Relaxed structures: amorphous SiO2/HfO2 with an oxide layer of 75% Mg and 25% Po

Each slab has the added oxide between SiO2 below and HfO2 above. Learned potentials melted, quenched and relaxed it. DFT then relaxed only its middle, for up to 12 steps.

A slab (Hf24Mg6O106Po2Si24), relaxed in r2SCAN:
162
Lattice="10.5 0 0 0 10.5 0 0 0 29" pbc="T T F"
O 5.676 0.878 5.397
O 5.989 3.707 5.529
O 4.788 8.552 5.613
O 7.83 5.786 5.804
O 5.156 6.067 6.159
Si 5.198 10.013 6.216
Si 5.959 2.256 6.279
Si 6.423 5.077 6.305
O -0.001 6.681 6.252
O 2.629 6.923 6.291
Si 4.192 7.309 6.519
O 2.158 2.069 6.673
O 1.403 4.589 6.668
Si 8.938 6.659 6.659
O 8.448 8.192 6.652
O 8.978 0.225 6.887
O 7.445 2.252 6.902
O 3.774 10.405 6.885
Si 1.363 6.176 6.991
O 10.113 2.678 7.195
O 6.44 9.789 7.237
O 4.737 2.256 7.379
Si 1.163 3.161 7.355
Si 8.029 9.513 7.445
Si 3.377 1.341 7.469
Si 8.837 1.728 7.499
O 6.666 4.734 7.899
O 4.245 7.67 8.116
O 8.926 6.031 8.17
O 1.363 6.406 8.619
O 6.693 7.176 8.74
O 1.645 3.34 8.91
Si 7.486 5.762 8.853
O 2.813 1.052 8.966
O 8.643 1.626 9.107
O 8.263 9.516 9.055
Si 5.213 7.354 9.357
Si 2.407 2.314 9.909
Si 8.201 0.3 10.033
Si 0.951 6.743 10.107
O 0.272 8.22 10.144
O 5.24 8.741 10.227
O 7.76 5.346 10.392
O 4.698 6.198 10.358
O 3.727 3.009 10.543
O 6.724 0.449 10.654
O 10.405 5.64 10.683
O 1.403 1.952 11.126
O 2.22 6.687 11.079
O 9.243 10.226 11.188
Si 8.97 5.854 11.386
Si 9.866 8.732 11.388
Si 5.654 9.87 11.354
Si 3.684 6.337 11.638
O 8.887 7.451 11.741
O 4.403 0.104 12.021
Si 4.127 3.348 12.078
O 3.701 4.894 12.367
O 5.646 3.093 12.493
O 6.481 9.098 12.528
O 8.863 4.722 12.578
O 0.393 8.834 12.649
Si 1.57 2.205 12.716
O 3.943 7.419 12.817
Mg 6.842 4.55 12.89
O 6.557 6.346 12.874
O 3.131 2.503 13.072
O 0.623 3.405 13.207
O 1.447 0.743 13.412
Hf 5.747 7.751 13.742
Mg 3.707 0.027 13.788
Si 9.646 3.823 13.793
Si 0.842 9.807 13.84
O 8.83 2.404 13.922
O 2.224 9.167 14.472
Po 6.252 2.246 14.734
O 6.614 4.192 14.819
O 10.053 10.057 14.752
Po 2.28 7.056 14.896
O 5.238 9.891 14.908
O 9.559 4.691 15.106
O 7.049 7.96 15.48
Hf 9.325 1.275 15.64
O 4.208 7.455 15.577
Mg 9.054 8.597 15.639
O 4.476 2.173 15.742
O 0.346 7.608 15.715
Si 6.398 9.44 15.912
O 7.732 10.315 15.857
O 0.565 2.085 15.963
O 7.6 2.326 16.349
Mg 8.058 4.395 16.322
O 2.323 6.496 16.887
O 5.842 9.152 17.446
O 9.768 0.592 17.508
Hf 4.057 2.587 17.648
O 5.764 3.797 17.637
O 2.289 3.674 17.66
Hf 3.987 7.658 17.741
O 9.251 8.41 17.667
O 2.257 8.914 17.672
O 9.4 3.298 17.829
Hf 0.669 7.603 17.752
Hf 0.681 2.162 17.954
Mg 7.437 7.527 18.039
O 2.619 1.177 18.14
O 7.984 5.63 18.086
Mg 7.192 2.287 18.286
O 5.663 6.71 18.368
O 5.331 1.318 18.56
O 0.393 5.935 18.831
Hf 9.325 4.643 19.214
Hf 2.216 4.88 19.242
Hf 5.881 4.92 19.194
O 3.234 6.533 19.19
Hf 9.335 10.034 19.157
O 7.722 0.717 19.294
Hf 2.19 10.116 19.286
Hf 5.996 10.126 19.298
O 0.518 0.769 19.566
O 4.083 3.807 19.639
O 0.575 8.714 19.643
O 4.108 9.134 19.588
O 7.548 8.704 19.711
O 0.616 3.534 19.757
O 7.486 3.679 19.772
O 2.314 4.758 21.374
O 5.812 4.761 21.373
O 9.305 4.762 21.374
O 2.313 10.008 21.375
O 5.813 10.011 21.375
O 9.306 10.013 21.376
O 2.318 2.232 21.566
O 5.818 2.234 21.571
O 9.317 2.236 21.572
O 2.319 7.482 21.567
O 5.819 7.485 21.572
O 9.316 7.486 21.572
Hf 0.568 3.348 21.858
Hf 4.068 3.349 21.858
Hf 7.566 3.352 21.861
Hf 0.568 8.598 21.859
Hf 4.069 8.599 21.86
Hf 7.567 8.602 21.863
Hf 2.318 0.763 22.958
Hf 5.818 0.764 22.961
Hf 9.317 0.766 22.961
Hf 2.318 6.012 22.957
Hf 5.818 6.012 22.96
Hf 9.317 6.015 22.959
O 0.565 4.719 23.326
O 4.067 4.718 23.33
O 7.563 4.722 23.333
O 0.565 9.969 23.328
O 4.068 9.969 23.331
O 7.563 9.973 23.335
O 0.57 1.91 23.385
O 4.066 1.911 23.385
O 7.569 1.914 23.387
O 0.57 7.16 23.384
O 4.067 7.16 23.386
O 7.569 7.163 23.387

A slab (Hf24Mg6O106Po2Si24), relaxed in r2SCAN:
162
Lattice="10.5 0 0 0 10.5 0 0 0 28" pbc="T T F"
O 1.223 1.496 5.138
O 0.797 4.043 5.131
O 8.543 4.627 5.107
O 10.306 6.548 5.129
O 3.434 2.932 5.423
O 5.775 4.204 5.368
O 0.224 9.252 5.467
Si 10.056 5 5.612
Si 1.808 2.898 5.747
Si 1.114 0.074 5.92
Si 7.151 4.893 5.931
O 6.842 6.506 5.963
O 2.092 7.518 5.959
Si 0.482 7.724 6.011
O 2.669 10.062 5.973
Si 4.738 3.371 6.325
O 4.549 8.046 6.269
Si 3.081 8.616 6.607
Si 5.918 7.465 6.9
O 5.706 2.26 7.096
O 10.038 4.964 7.243
O 0.391 0.531 7.288
O 1.788 3.089 7.385
O 7.397 4.171 7.378
O 6.677 8.809 7.382
O 8.363 1.619 7.473
O 4.088 4.281 7.522
O 0.072 7.45 7.587
Si 7.131 2.637 7.863
Si 9.507 0.617 8.095
O 1.87 5.605 8.247
O 5.611 6.534 8.193
O 2.691 8.867 8.173
O 8.942 9.605 8.2
Si 2.647 4.184 8.257
Si 0.286 5.98 8.268
Si 7.537 9.067 8.728
O 7.019 2.746 9.448
O 9.997 0.96 9.614
Si 3.408 9.146 9.614
Si 5.806 7.046 9.701
O 7.315 7.719 9.663
O 6.878 10.16 9.739
O 4.357 0.024 9.806
O 4.369 2.896 9.805
O 10.309 5.638 9.751
O 2.009 3.888 9.874
O 4.552 8.057 9.913
Po 2.565 1.616 10.396
Si 5.813 2.789 10.503
O 2.253 9.526 10.616
Si 0.938 4.981 10.756
O 5.599 5.93 10.8
Si 5.705 10.415 10.832
Si 9.965 0.489 11.23
O 5.874 1.412 11.372
O 1.696 6.247 11.378
O 10.164 9.373 11.537
O 0.901 1.197 11.783
O 6.214 3.76 11.79
O 0.147 4.005 11.753
O 8.631 0.994 11.887
Mg 1.404 8.367 11.913
O 3.376 1.972 12.09
O 5.545 9.451 12.128
Si 5.725 5.288 12.296
Mg 2.982 6.25 12.793
O 3.381 8.083 12.794
O 4.254 4.858 12.9
Mg 5.093 2.75 13.16
O 6.588 6.203 13.234
Po 8.853 8.319 13.18
Si 0.013 3.885 13.398
Si 4.519 9.022 13.432
Mg 2.036 1.614 13.474
O 0.366 7.776 13.615
Mg 8.015 1.222 13.681
O 10.123 5.397 13.882
O 3.68 10.373 13.908
O 9.377 2.846 13.962
O 1.447 3.397 13.951
O 5.992 1.192 14.139
O 9.032 10.014 14.192
O 3.59 2.241 14.542
O 2.166 5.929 14.51
Si 0.629 6.429 14.657
Si 4.551 0.958 14.825
O 5.498 3.816 14.832
O 5.363 8.579 14.774
Hf 3.481 4.282 15.137
Mg 6.46 6.766 15.11
O 8.286 7.776 15.09
Hf 9.778 2.705 16.056
O 4.554 5.832 16.076
O 0.339 6.991 16.116
O 9.98 0.691 16.164
O 0.307 4.363 16.294
Hf 9.15 9.329 16.35
O 4.459 0.591 16.371
O 7.734 2.572 16.448
O 7.441 5.371 16.386
O 7.371 10.201 16.617
Hf 6.082 3.905 16.734
O 1.372 2.188 16.872
O 3.893 3.537 16.924
Hf 5.405 9.317 17.012
O 6.208 7.562 17.467
O 3.741 8.349 17.54
O 0.583 9.191 17.454
Hf 4.192 6.518 17.936
O 8.962 7.894 17.861
Hf 0.612 0.713 18.026
Hf 7.539 1.229 18.051
Hf 0.886 3.909 18.146
Hf 7.733 6.33 18.086
Hf 0.433 7.279 18.08
Hf 3.788 1.905 18.216
O 5.852 2.459 18.2
O 9.748 2.594 18.162
O 2.164 5.824 18.315
O 5.882 5.253 18.549
O 9.193 0.063 18.613
O 2.513 0.312 18.611
O 9.642 5.487 18.586
O 5.882 10.444 18.606
O 2.434 3.106 19.048
O 0.64 1.381 20.227
O 4.146 1.378 20.221
O 7.652 1.378 20.222
O 0.65 6.633 20.235
O 4.156 6.633 20.227
O 7.65 6.631 20.23
O 0.647 4.107 20.425
O 4.15 4.104 20.412
O 7.65 4.103 20.421
O 0.645 9.353 20.427
O 4.146 9.353 20.42
O 7.65 9.35 20.423
Hf 2.401 5.223 20.711
Hf 5.9 5.222 20.709
Hf 9.398 5.223 20.717
Hf 2.396 10.47 20.71
Hf 5.899 10.466 20.704
Hf 9.396 10.47 20.711
Hf 0.646 2.635 21.811
Hf 4.148 2.635 21.803
Hf 7.647 2.63 21.808
Hf 0.647 7.886 21.821
Hf 4.149 7.884 21.814
Hf 7.648 7.883 21.817
O 2.396 1.343 22.178
O 5.899 1.339 22.173
O 9.394 1.34 22.184
O 2.401 3.783 22.233
O 5.895 3.781 22.234
O 9.396 3.782 22.241
O 2.406 6.591 22.186
O 5.899 6.589 22.187
O 9.397 6.59 22.193
O 2.397 9.034 22.241
O 5.897 9.032 22.237
O 9.396 9.034 22.245

A slab (Hf24Mg6O106Po2Si24), relaxed in r2SCAN:
162
Lattice="10.5 0 0 0 10.5 0 0 0 28" pbc="T T F"
O 4.267 8.167 5.05
O 5.078 5.465 5.104
O 4.216 2.88 5.178
O 3.462 0.288 5.293
O 9.48 2.924 5.49
O 6.843 3.628 5.542
O 1.594 2.156 5.572
Si 5.203 6.975 5.729
O 1.657 8.867 5.689
Si 3.172 1.799 5.849
Si 5.261 3.991 5.803
O 6.788 7.422 5.832
Si 3.259 9.254 5.8
O 10.28 0.239 5.925
O 8.656 5.58 6.013
Si 0.085 1.847 6.121
Si 8.335 3.964 6.117
O 9.494 8.159 6.061
Si 0.212 9.227 6.412
Si 8.275 7.118 6.493
O 4.516 6.729 7.169
O 4.916 3.97 7.416
O 3.715 9.208 7.371
O 3.427 1.845 7.46
O 0.013 2.103 7.723
O 8.313 3.641 7.698
O 0.502 9.185 8.031
O 8.092 7.309 8.113
Si 3.869 7.798 8.168
Si 4.4 2.756 8.389
Si 9.313 2.744 8.591
O 2.362 7.375 8.596
O 5.733 1.923 8.784
O 8.333 1.56 9.187
Si 1.088 8.23 9.182
O 3.594 3.35 9.606
Si 8.745 7.206 9.6
O 10.373 7.229 9.564
O 4.679 7.702 9.61
O 9.775 3.66 9.843
Si 6.928 1.998 9.898
O 8.328 5.843 10.345
O 7.175 3.52 10.437
O 1.446 9.249 10.416
O 8.173 8.437 10.516
O 2.934 6.029 10.718
Si 8.56 4.306 10.772
O 3.148 1.07 10.988
Si 3.273 2.625 11.021
Si 4.307 6.879 10.996
O 6.598 1.096 11.19
O 1.957 3.558 11.459
O 0.31 1.113 11.611
O 5.348 5.744 11.617
Mg 3.689 9.884 11.72
Si 0.75 10.11 11.676
Si 2.133 5.174 11.836
O 4.504 3.129 11.99
O 4.129 7.992 12.149
Si 8.475 8.769 12.082
O 10.013 9.203 12.24
Mg 0.23 2.902 12.338
O 9.07 4.098 12.277
O 0.782 5.757 12.321
Si 4.82 4.573 12.644
Si 6.452 0.641 12.747
O 1.932 9.743 12.818
O 7.456 9.818 12.793
O 8.372 7.351 12.919
O 4.957 0.132 13.028
O 3.288 5.121 13.058
Mg 9.636 5.718 13.233
O 5.871 4.298 13.842
O 6.788 1.807 13.868
Mg 3.675 7.532 14.036
O 1.046 3.62 14.173
Mg 3.713 0.73 14.411
O 1.703 7.342 14.354
O 1.808 1.11 14.62
Si 5.98 2.932 14.783
Po 1.392 9.264 14.768
Mg 2.04 5.303 14.897
Po 7.697 7.496 14.946
O 4.478 2.344 15.08
O 9.105 6.079 15.147
O 3.437 9.339 15.092
Si 0.915 2.349 15.168
O 4.016 6.06 15.224
O 8.954 9.027 15.209
O 9.861 1.929 15.363
O 6.369 3.317 16.328
O 1.075 5.33 16.683
O 1.274 2.661 16.759
O 5.513 7.794 16.937
O 5.524 0.461 17
O 8.184 0.637 17.127
O 3.096 0.658 17.118
O 3.514 4.136 17.147
Hf 4.208 6.075 17.127
O 8.116 7.472 17.075
Hf 4.403 2.313 17.215
O 2.958 7.702 17.18
Hf 9.217 9.391 17.218
O 8.869 4.066 17.292
Hf 9.725 5.933 17.344
Hf 9.636 2.136 17.371
Hf 4.211 9.396 17.426
O 0.115 7.923 17.52
O 0.205 0.168 17.573
O 5.858 5.639 18.298
Hf 1.739 4.12 18.387
Hf 7.157 4.03 18.478
Hf 6.79 0.616 18.591
Hf 1.758 0.884 18.616
Hf 6.763 7.531 18.608
O 5.766 2.453 18.706
Hf 1.672 7.405 18.667
O 5.603 9.319 18.948
O 8.237 2.277 19.045
O 3.074 2.426 19.006
O 0.448 2.491 18.961
O 0.441 5.723 18.987
O 3.025 5.858 18.999
O 8.245 5.888 19.036
O 8.2 9.27 18.983
O 2.716 9.404 19.017
O 1.845 0.607 20.694
O 7.095 0.604 20.694
O 1.845 4.105 20.695
O 7.092 4.106 20.696
O 1.845 7.606 20.693
O 7.095 7.602 20.693
O 4.372 0.607 20.895
O 9.625 0.603 20.894
O 4.372 4.109 20.894
O 9.622 4.101 20.895
O 4.373 7.607 20.892
O 9.623 7.604 20.891
Hf 3.262 2.357 21.178
Hf 8.511 2.352 21.18
Hf 3.261 5.858 21.179
Hf 8.512 5.853 21.178
Hf 3.262 9.356 21.179
Hf 8.513 9.355 21.178
Hf 0.601 0.602 22.281
Hf 5.847 0.605 22.281
Hf 0.598 4.101 22.281
Hf 5.847 4.106 22.282
Hf 0.597 7.602 22.28
Hf 5.85 7.605 22.28
O 1.896 2.354 22.652
O 4.702 2.358 22.707
O 7.142 2.354 22.65
O 9.955 2.352 22.706
O 1.896 5.856 22.652
O 4.705 5.859 22.706
O 7.146 5.857 22.653
O 9.955 5.853 22.703
O 1.896 9.354 22.652
O 4.704 9.355 22.705
O 7.145 9.357 22.65
O 9.955 9.352 22.705

A slab (Hf24Mg6O106Po2Si24), relaxed in r2SCAN:
162
Lattice="10.5 0 0 0 10.5 0 0 0 28" pbc="T T F"
O 6.141 0.869 5.064
O 5.346 5.989 5.243
O 4.824 8.987 5.185
O 6.362 3.542 5.291
O 8.602 1.873 5.351
O 3.577 0.885 5.685
Si 7.016 2.098 5.691
Si 4.957 0.007 5.793
O 0.947 1.643 5.825
O 10.083 3.88 5.814
O 1.465 5.712 5.919
O 9.335 6.486 5.875
Si 5.143 7.518 5.852
Si 9.977 2.309 6.16
Si 5.979 4.816 6.221
O 6.708 7.78 6.333
Si 10.425 5.354 6.371
Si 2.174 0.802 6.505
O 1.809 9.721 6.477
O 3.753 7.246 6.716
Si 7.979 6.825 6.751
O 7.331 5.355 6.94
Si 2.366 6.455 7.07
O 6.782 2.084 7.304
O 5.356 10.391 7.39
O 5.014 4.557 7.501
O 1.222 7.476 7.615
O 9.706 1.882 7.707
Si 1.21 9.049 7.825
O 10.347 5.186 7.986
O 2.41 1.189 8.101
O 8.545 7.534 8.071
O 10.334 9.829 8.1
Si 6.513 0.741 8.161
O 2.702 5.34 8.197
O 7.905 10.429 8.18
Si 9.359 0.531 8.541
Si 4.13 4.897 8.818
O 2.128 9.347 9.137
Si 2.542 0.365 9.499
Si 0.113 4.991 9.552
O 4.503 6.246 9.636
O 6.232 1.249 9.65
Si 8.386 6.995 9.686
O 0.237 3.406 9.817
O 3.95 3.659 9.822
O 9.525 1.047 10.086
O 9.269 5.696 10.122
O 6.917 6.449 10.075
O 3.961 0.258 10.226
O 1.334 5.731 10.34
O 1.581 1.149 10.511
Si 0.226 2.014 10.634
O 8.759 8.138 10.78
Si 5.272 0.904 10.88
Si 5.519 6.37 10.885
Si 4.18 3.705 11.438
O 4.886 2.266 11.733
O 5.236 4.937 11.701
O 5.433 7.697 11.8
Si 1.338 6.262 11.887
O 0.586 7.696 11.898
O 5.921 0.079 12.069
O 0.215 2.469 12.187
O 2.752 3.6 12.205
Si 9.582 8.264 12.213
O 2.779 6.34 12.585
O 0.551 5.029 12.703
O 9.407 9.751 12.74
Si 1.244 3.544 12.862
Mg 7.591 10.287 13.092
Si 5.368 8.045 13.419
O 9.19 7.322 13.541
Mg 4.958 1.139 13.561
O 4.005 8.731 14.011
O 6.669 8.792 14.015
O 5.255 6.566 14.066
Po 8.06 5.204 14.178
O 5.057 2.996 14.377
O 1.373 3.145 14.406
O 3.197 0.945 14.466
Hf 3.312 6.581 14.514
O 6.761 0.926 14.556
O 8.51 3.279 14.73
O 1.631 7.757 14.707
Mg 2.321 9.721 14.698
Hf 10.268 7.948 15.292
Hf 3.279 2.739 15.38
O 3.094 4.888 15.466
O 6.557 4.902 15.466
O 9.554 5.576 15.495
Mg 10.426 3.527 15.631
Hf 6.567 2.7 15.658
O 0.445 9.812 15.728
O 8.445 9.189 16.096
Po 6.516 9.848 16.139
O 4.915 1.89 16.675
O 0.006 1.957 16.797
O 4.31 6.828 16.927
O 7.708 1.055 17.019
O 0.323 7.17 17.045
Hf 9.663 0.158 17.09
O 2.548 2.829 17.227
Hf 5.901 5.542 17.43
O 7.723 6.481 17.374
O 6.898 3.652 17.526
O 0.795 4.53 17.453
Mg 2.717 5.214 17.475
Hf 9.513 5.589 17.731
O 6.027 8.994 18.056
O 4.407 4.359 18.234
O 2.622 9.104 18.275
Hf 0.739 2.73 18.522
O 9.892 9.346 18.504
Hf 4.178 2.417 18.567
Hf 4.207 7.968 18.641
O 9.282 3.856 18.729
Hf 0.934 8.123 18.749
Hf 7.813 2.38 18.759
Mg 7.652 7.882 18.824
O 9.584 1.351 19.083
O 2.518 6.628 19.095
O 2.413 1.605 19.249
O 5.98 1.578 19.217
O 5.866 6.606 19.174
O 9.631 6.783 19.257
O 7.751 2.65 20.819
O 0.75 2.65 20.822
O 4.243 2.653 20.82
O 0.749 7.899 20.817
O 4.244 7.902 20.817
O 7.751 7.9 20.815
O 0.753 0.123 21.012
O 4.251 0.127 21.011
O 7.753 0.125 21.013
O 0.754 5.372 21.013
O 4.251 5.376 21.012
O 7.753 5.374 21.007
Hf 2.501 1.244 21.305
Hf 6.003 1.242 21.303
Hf 9.503 1.241 21.305
Hf 2.501 6.493 21.304
Hf 6.004 6.492 21.298
Hf 9.504 6.491 21.3
Hf 0.753 3.906 22.406
Hf 4.252 3.909 22.404
Hf 7.754 3.908 22.4
Hf 0.752 9.155 22.402
Hf 4.251 9.158 22.401
Hf 7.753 9.154 22.4
O 2.501 2.617 22.777
O 6.001 2.617 22.771
O 9.503 2.614 22.775
O 2.504 5.059 22.833
O 6.005 5.057 22.827
O 9.501 5.057 22.829
O 2.499 7.866 22.773
O 6.002 7.866 22.767
O 9.501 7.863 22.77
O 2.503 10.308 22.831
O 6.002 10.306 22.83
O 9.503 10.305 22.832

A slab (Hf24Mg6O106Po2Si24), relaxed in r2SCAN:
162
Lattice="10.5 0 0 0 10.5 0 0 0 28" pbc="T T F"
O 1.266 4.502 5.062
O 9.204 5.132 5.239
O 0.423 7.21 5.171
O 2.024 1.841 5.388
O 6.231 4.824 5.427
O 7.524 7.031 5.496
O 1.295 9.807 5.455
Si 0.225 5.643 5.627
O 9.134 9.117 5.61
O 6.347 9.361 5.577
O 3.734 3.728 5.771
Si 7.704 5.474 5.834
Si 2.143 3.384 5.891
Si 0.193 8.676 5.896
O 3.873 10.435 5.979
Si 2.305 0.413 6.121
Si 7.675 8.526 6.057
Si 4.957 4.532 6.456
Si 5.14 9.681 6.652
O 4.251 5.845 7.094
O 0.579 5.734 7.221
O 1.551 3.405 7.433
O 7.866 5.01 7.382
O 4.654 8.32 7.392
O 0.396 8.59 7.487
O 2.048 0.667 7.705
O 5.615 3.677 7.673
O 7.579 8.41 7.683
O 5.914 10.472 7.854
O 7.849 2.363 8.122
Si 7.139 3.821 8.202
Si 4.088 7.032 8.181
Si 1.022 4.642 8.345
O 2.556 7.418 8.532
Si 7.001 9.549 8.677
Si 1.189 8.236 8.835
Si 1.7 0.752 9.233
O 8.251 10.477 9.185
O 0.251 1.43 9.331
O 10.295 4.045 9.326
O 2.092 5.075 9.406
Si 7.78 1.526 9.538
O 4.856 6.648 9.535
O 7.087 4.383 9.743
O 1.416 9.667 9.678
O 2.777 1.523 10.039
O 0.415 7.476 10.027
O 6.339 1.533 10.136
O 6.262 9.072 10.058
Si 10.274 2.683 10.218
Mg 4.56 1.837 10.29
O 8.766 2.269 10.574
Mg 1.364 5.939 10.928
Mg 10.315 9.189 10.951
Si 4.625 6.564 11.123
Si 7.233 4.819 11.28
O 8.437 5.848 11.541
Si 5.633 9.368 11.549
O 4.494 0.098 11.568
O 0.566 2.718 11.647
O 5.79 5.547 11.707
O 3.295 5.836 11.683
O 4.712 8.023 11.806
O 10.178 0.226 12.14
O 4.124 2.567 12.252
O 7.277 3.592 12.301
O 9.288 8.268 12.261
Si 0.625 1.416 12.668
Si 9.114 6.756 12.741
O 6.647 9.571 12.739
O 2.165 0.804 12.773
Si 3.766 0.996 12.755
O 0.208 6.007 12.771
Mg 8.547 9.985 13.156
Po 4.173 4.371 13.306
O 2.129 4.18 13.68
O 7.372 1.367 13.809
Si 7.211 2.967 13.797
Si 1.208 5.518 14.035
O 8.266 6.731 14.091
O 4.359 0.534 14.16
O 0.197 1.818 14.155
O 2.313 6.688 14.232
O 5.721 3.389 14.394
Po 2.37 8.72 14.502
O 8.325 3.603 14.773
O 0.417 8.953 14.889
Hf 6.181 0.193 15.055
O 8.209 9.698 15.138
O 0.327 5.081 15.279
Hf 10.246 3.07 15.632
Hf 7.47 7.649 15.775
O 5.824 8.968 15.926
O 6.266 6.11 16.144
O 3.104 8.476 16.265
Mg 7.418 4.466 16.396
Hf 9.911 10.116 16.404
O 9.522 1.538 16.722
O 5.682 0.996 16.792
O 8.962 6.877 16.824
O 1.432 2.822 16.969
O 9.242 4.081 17.109
Mg 0.038 5.797 17.202
O 2.065 6.071 17.326
O 1.31 9.96 17.373
O 5.835 3.982 17.496
O 9.02 9.36 17.831
O 6.843 7.9 17.991
Hf 5.65 6.059 18.134
Hf 2.253 7.969 18.107
Hf 5.513 9.453 18.052
Hf 2.119 1.114 18.236
Hf 2.305 4.267 18.307
O 4.277 7.705 18.394
Hf 5.697 2.275 18.468
O 3.555 2.552 18.471
O 0.321 7.445 18.626
Hf 9.464 2.812 18.665
O 7.594 2.528 18.823
Hf 8.813 7.604 18.756
O 3.757 10.408 18.8
O 6.841 0.045 18.922
O 0.39 4.629 18.902
O 3.95 5.19 18.94
O 7.477 5.72 18.94
O 0.378 1.384 19.1
O 2.1 3.814 20.494
O 5.603 3.806 20.498
O 9.1 3.809 20.495
O 2.095 9.06 20.494
O 5.601 9.057 20.5
O 9.091 9.06 20.498
O 2.1 1.084 20.696
O 5.6 1.081 20.703
O 9.098 1.085 20.698
O 2.098 6.337 20.68
O 5.597 6.33 20.688
O 9.095 6.334 20.684
Hf 0.346 5.219 20.972
Hf 3.846 5.217 20.978
Hf 7.347 5.215 20.978
Hf 0.347 10.47 20.984
Hf 3.848 10.47 20.99
Hf 7.349 10.467 20.991
Hf 2.1 2.556 22.08
Hf 5.602 2.552 22.085
Hf 9.102 2.555 22.082
Hf 2.096 7.8 22.074
Hf 5.598 7.798 22.078
Hf 9.096 7.799 22.077
O 0.349 3.845 22.446
O 3.847 3.843 22.45
O 0.343 9.089 22.449
O 0.351 1.404 22.511
O 3.849 1.404 22.517
O 7.351 1.402 22.519
O 7.352 3.843 22.453
O 0.348 6.649 22.5
O 3.844 6.648 22.504
O 7.347 6.646 22.505
O 3.843 9.088 22.452
O 7.345 9.087 22.458

A slab (Hf24Mg6O106Po2Si24), relaxed in r2SCAN:
162
Lattice="10.5 0 0 0 10.5 0 0 0 29" pbc="T T F"
O 4.432 2.27 5.465
O 1.666 3.479 5.582
O 6.175 0.134 5.75
O 9.395 3.806 5.809
O 7.003 2.709 5.882
O 8.606 9.774 6.133
Si 5.783 1.675 6.192
Si 3.135 2.977 6.198
O 7.207 5.324 6.425
O 6.801 7.912 6.407
Si 0.353 3.848 6.533
Si 7.929 3.869 6.535
O 0.163 8.031 6.456
Si 7.053 9.508 6.576
O 0.58 0.2 6.69
O 3.737 4.37 6.763
O 2.503 6.864 6.909
Si 10.016 9.482 6.873
O 0.433 5.36 7.15
O 2.725 1.775 7.203
Si 6.63 6.561 7.312
Si 0.928 6.899 7.362
Si 3.577 5.791 7.508
O 5.041 6.431 7.6
Si 1.262 1.297 7.693
O 0.365 2.667 7.68
O 5.627 1.62 7.826
O 8.175 3.65 8.122
O 6.676 9.743 8.149
O 9.646 9.429 8.441
O 7.392 6.573 8.756
Si 6.426 0.661 8.884
O 2.892 5.455 8.94
O 0.65 7.372 8.918
O 1.536 0.612 9.121
O 7.923 1.244 9.146
Si 7.929 2.847 9.498
Si 10.356 8.573 9.631
O 5.663 0.151 10.226
O 6.531 3.133 10.344
O 0.518 5.021 10.306
Si 2.139 5.121 10.313
Si 7.831 6.993 10.329
O 9.23 3.104 10.385
O 9.215 7.876 10.465
Si 1.748 0.17 10.633
O 2.712 3.659 10.658
O 0.682 9.445 10.74
O 4.361 8.136 10.765
O 3.244 10.286 10.914
Si 9.723 4.471 11.092
O 8.464 5.581 11.1
O 6.888 7.891 11.198
Si 4.708 9.678 11.187
O 2.53 6.286 11.354
O 1.615 1.474 11.612
Si 5.989 2.594 11.829
Si 3.93 6.977 11.784
O 4.399 2.199 11.869
Si 2.823 2.642 11.895
O 5.037 5.779 11.866
Po 8.033 10.202 11.952
O 7.04 1.478 12.281
O 9.926 4.095 12.644
O 5.221 9.844 12.694
O 9.649 0.556 12.885
O 6.127 3.723 13.026
Mg 0.373 2.219 13.216
O 2.179 3.2 13.226
Si 5.64 5.261 13.277
O 3.716 7.563 13.293
Mg 8.751 5.49 13.38
O 7.712 9.441 13.711
O 6.903 6.105 13.812
O 4.439 5.325 14.386
O 2.032 5.978 14.738
Si 3.454 6.673 14.651
Hf 5.698 9.742 14.701
O 0.761 1.123 14.89
Mg 2.456 4.024 14.938
Po 9.544 0.021 15.144
O 6.407 1.007 15.093
O 9.195 5.972 15.167
O 3.732 2.655 15.503
O 10.445 8.813 15.609
Hf 5.633 2.679 15.798
O 6.887 8.503 15.773
O 3.951 10.15 15.776
Mg 0.49 5.98 15.912
Hf 7.379 6.307 15.879
O 3.942 7.504 15.913
Mg 2.47 1.08 15.959
O 0.793 3.976 16.037
O 6.615 4.413 16.018
O 6.183 6.865 17.416
O 1.559 7.183 17.377
Hf 3.452 8.884 17.355
O 1.717 9.931 17.384
O 8.92 10.082 17.385
O 9.572 2.446 17.549
Si 0.524 3.245 17.473
O 1.732 2.104 17.608
O 8.837 7.282 17.577
O 5.552 2.059 17.674
Hf 0.052 8.649 17.793
Hf 7.293 8.764 17.862
O 5.366 9.38 17.92
O 0.774 4.554 18.504
O 4.068 4.974 18.869
Hf 8.967 1.118 19.053
Hf 5.498 3.536 19.135
Hf 1.875 6.125 19.098
Hf 5.405 6.523 19.145
O 3.487 10.261 19.138
Hf 5.358 0.561 19.199
Hf 1.719 0.78 19.156
O 7.273 10.323 19.228
O 6.826 5.014 19.254
Mg 8.583 6.201 19.321
O 3.549 7.498 19.347
O 0.034 10.124 19.263
O 0.257 7.329 19.562
O 3.978 2.252 19.713
O 7.114 2.283 19.683
O 7.134 7.646 19.666
O 0.191 2.107 19.751
O 1.934 1.004 21.28
O 5.435 1.008 21.28
O 8.941 1.004 21.28
O 1.933 6.254 21.281
O 5.432 6.257 21.279
O 8.941 6.255 21.28
O 1.933 3.532 21.476
O 5.43 3.535 21.473
O 8.931 3.532 21.478
O 1.93 8.782 21.48
O 5.43 8.784 21.476
O 8.927 8.781 21.479
Hf 0.182 2.419 21.764
Hf 3.681 2.421 21.763
Hf 7.18 2.422 21.765
Hf 0.179 7.669 21.766
Hf 3.679 7.672 21.765
Hf 7.178 7.671 21.766
Hf 1.933 5.006 22.865
Hf 5.431 5.007 22.863
Hf 8.934 5.006 22.865
Hf 1.931 10.257 22.866
Hf 5.431 10.257 22.865
Hf 8.931 10.255 22.865
O 0.183 1.049 23.238
O 3.68 1.052 23.236
O 7.182 1.051 23.235
O 0.183 6.3 23.24
O 3.681 6.302 23.238
O 7.182 6.3 23.235
O 0.182 3.86 23.287
O 3.683 3.86 23.29
O 7.179 3.861 23.289
O 0.178 9.109 23.29
O 3.681 9.111 23.291
O 7.176 9.11 23.293
